Relaxed structures: Fm-3m NaCl(100) on Fm-3m PbS(100)

5 cells of NaCl(100) on 4 of PbS(100), with [031] along [011]; the film is strained by −4.2% and −4.2% in the plane and +1.8% along its normal. The learned potential PET-MAD placed the film on the substrate, for up to three pairs of terminations. DFT then relaxed up to 6 Å on each side of the interface, with the rest of the substrate held and the rest of the film rigid, and the same atoms of each slab alone.

The interface (35 Cl, 35 Na, 32 Pb and 32 S atoms), relaxed in r2SCAN+rVV10:
134
Lattice="8.4066 0 0 0 8.4066 0 0 0 56" pbc="T T F"
Pb 2.106 2.104 7.412
Pb 6.309 2.104 7.412
Pb 2.106 6.307 7.412
Pb 6.309 6.307 7.412
S 0.006 0.008 7.458
S 4.209 0.008 7.458
S 0.006 4.211 7.458
S 4.209 4.211 7.458
S 2.107 2.099 10.189
S 6.31 2.099 10.189
Pb 0.003 4.201 10.233
Pb 4.206 4.201 10.233
S 2.107 6.302 10.189
S 6.31 6.302 10.189
Pb 0.003 8.404 10.233
Pb 4.206 8.404 10.233
S 0 0 13.342
S 4.203 0 13.342
Pb 2.102 2.102 13.342
Pb 6.305 2.102 13.342
S 0 4.203 13.342
S 4.203 4.203 13.342
Pb 2.102 6.305 13.342
Pb 6.305 6.305 13.342
Pb 0 0 16.314
Pb 4.203 0 16.314
S 2.102 2.102 16.314
S 6.305 2.102 16.314
Pb 0 4.203 16.314
Pb 4.203 4.203 16.314
S 2.102 6.305 16.314
S 6.305 6.305 16.314
S 0 0 19.287
S 4.203 0 19.287
Pb 2.102 2.102 19.287
Pb 6.305 2.102 19.287
S 0 4.203 19.287
S 4.203 4.203 19.287
Pb 2.102 6.305 19.287
Pb 6.305 6.305 19.287
Pb 0 0 22.259
Pb 4.203 0 22.259
S 2.102 2.102 22.259
S 6.305 2.102 22.259
Pb 0 4.203 22.259
Pb 4.203 4.203 22.259
S 2.102 6.305 22.259
S 6.305 6.305 22.259
Pb 2.094 2.104 25.335
Pb 6.299 2.105 25.344
Pb 2.095 6.306 25.343
Pb 6.297 6.309 25.342
S 8.392 0.001 25.401
S 4.21 4.208 25.381
S 8.399 4.216 25.399
S 4.2 8.398 25.382
S 2.106 2.098 28.073
S 6.298 2.106 28.109
S 2.099 6.3 28.109
Pb 8.342 0.059 28.184
Pb 4.236 4.16 28.173
Pb 0.034 4.264 28.183
S 6.305 6.309 28.178
Pb 4.135 8.372 28.173
Na 6.227 6.407 31.206
Cl 7.091 0.502 31.488
Cl 5.35 3.909 31.467
Cl 0.318 5.547 31.479
Cl 3.724 7.289 31.472
Na 2.83 4.762 31.644
Na 4.56 1.399 31.659
Cl 2.014 2.219 31.659
Na 7.877 3.021 31.667
Na 1.208 8.079 31.678
Cl 6.221 6.413 34.337
Na 7.067 0.504 34.386
Cl 4.554 1.385 34.407
Na 2.016 2.216 34.434
Cl 7.884 3.04 34.41
Na 5.371 3.918 34.385
Cl 2.847 4.752 34.401
Na 0.312 5.568 34.383
Na 3.726 7.263 34.386
Cl 1.191 8.082 34.414
Cl 7.062 0.531 37.228
Na 4.54 1.371 37.228
Cl 2.018 2.212 37.228
Na 7.902 3.053 37.228
Cl 5.38 3.893 37.228
Na 2.858 4.734 37.228
Cl 0.337 5.575 37.228
Na 6.221 6.415 37.228
Cl 3.699 7.256 37.228
Na 1.177 8.097 37.228
Na 7.062 0.531 40.053
Cl 4.54 1.371 40.053
Na 2.018 2.212 40.053
Cl 7.902 3.053 40.053
Na 5.38 3.893 40.053
Cl 2.858 4.734 40.053
Na 0.337 5.575 40.053
Cl 6.221 6.415 40.053
Na 3.699 7.256 40.053
Cl 1.177 8.097 40.053
Cl 7.062 0.531 42.879
Na 4.54 1.371 42.879
Cl 2.018 2.212 42.879
Na 7.902 3.053 42.879
Cl 5.38 3.893 42.879
Na 2.858 4.734 42.879
Cl 0.337 5.575 42.879
Na 6.221 6.415 42.879
Cl 3.699 7.256 42.879
Na 1.177 8.097 42.879
Na 7.069 0.533 45.727
Cl 4.546 1.373 45.69
Na 2.025 2.214 45.727
Cl 7.909 3.054 45.69
Na 5.388 3.896 45.727
Cl 2.865 4.736 45.69
Na 0.344 5.577 45.727
Cl 6.228 6.417 45.69
Na 3.707 7.258 45.727
Cl 1.184 8.098 45.69
Na 4.546 1.373 48.46
Na 7.909 3.054 48.46
Na 2.865 4.735 48.46
Na 6.228 6.417 48.46
Na 1.184 8.098 48.46
Cl 7.068 0.532 48.588
Cl 2.025 2.213 48.588
Cl 5.387 3.894 48.588
Cl 0.343 5.576 48.588
Cl 3.706 7.257 48.588

The strained slab of Fm-3m NaCl(100) alone (35 Cl and 35 Na atoms), relaxed in r2SCAN+rVV10:
70
Lattice="8.4066 0 0 0 8.4066 0 0 0 30.24" pbc="T T F"
Cl 7.06 0.532 6.592
Cl 2.018 2.212 6.585
Cl 5.381 3.892 6.594
Cl 0.336 5.576 6.595
Cl 3.697 7.255 6.593
Na 4.538 1.369 6.72
Na 7.904 3.055 6.723
Na 2.863 4.733 6.721
Na 6.219 6.416 6.72
Na 1.175 8.099 6.721
Na 7.058 0.531 9.436
Na 2.013 2.212 9.437
Na 5.377 3.896 9.437
Na 0.333 5.574 9.438
Na 3.699 7.254 9.439
Cl 4.535 1.371 9.484
Cl 7.899 3.051 9.486
Cl 2.853 4.732 9.485
Cl 6.218 6.415 9.48
Cl 1.174 8.097 9.485
Cl 7.056 0.531 12.295
Na 4.534 1.372 12.295
Cl 2.012 2.212 12.295
Na 7.897 3.053 12.295
Cl 5.375 3.894 12.295
Na 2.853 4.734 12.295
Cl 0.331 5.575 12.295
Na 6.215 6.416 12.295
Cl 3.693 7.256 12.295
Na 1.171 8.097 12.295
Na 7.056 0.531 15.121
Cl 4.534 1.372 15.121
Na 2.012 2.212 15.121
Cl 7.897 3.053 15.121
Na 5.375 3.894 15.121
Cl 2.853 4.734 15.121
Na 0.331 5.575 15.121
Cl 6.215 6.416 15.121
Na 3.693 7.256 15.121
Cl 1.171 8.097 15.121
Cl 7.056 0.531 17.947
Na 4.534 1.372 17.947
Cl 2.012 2.212 17.947
Na 7.897 3.053 17.947
Cl 5.375 3.894 17.947
Na 2.853 4.734 17.947
Cl 0.331 5.575 17.947
Na 6.215 6.416 17.947
Cl 3.693 7.256 17.947
Na 1.171 8.097 17.947
Na 7.063 0.533 20.794
Cl 4.54 1.373 20.757
Na 2.019 2.215 20.794
Cl 7.903 3.055 20.757
Na 5.382 3.896 20.794
Cl 2.859 4.736 20.757
Na 0.338 5.577 20.794
Cl 6.222 6.417 20.757
Na 3.701 7.259 20.794
Cl 1.178 8.099 20.757
Na 4.541 1.373 23.528
Na 7.903 3.054 23.528
Na 2.859 4.736 23.528
Na 6.222 6.417 23.528
Na 1.178 8.098 23.528
Cl 7.062 0.532 23.655
Cl 2.019 2.213 23.655
Cl 5.381 3.895 23.655
Cl 0.337 5.576 23.655
Cl 3.7 7.257 23.655
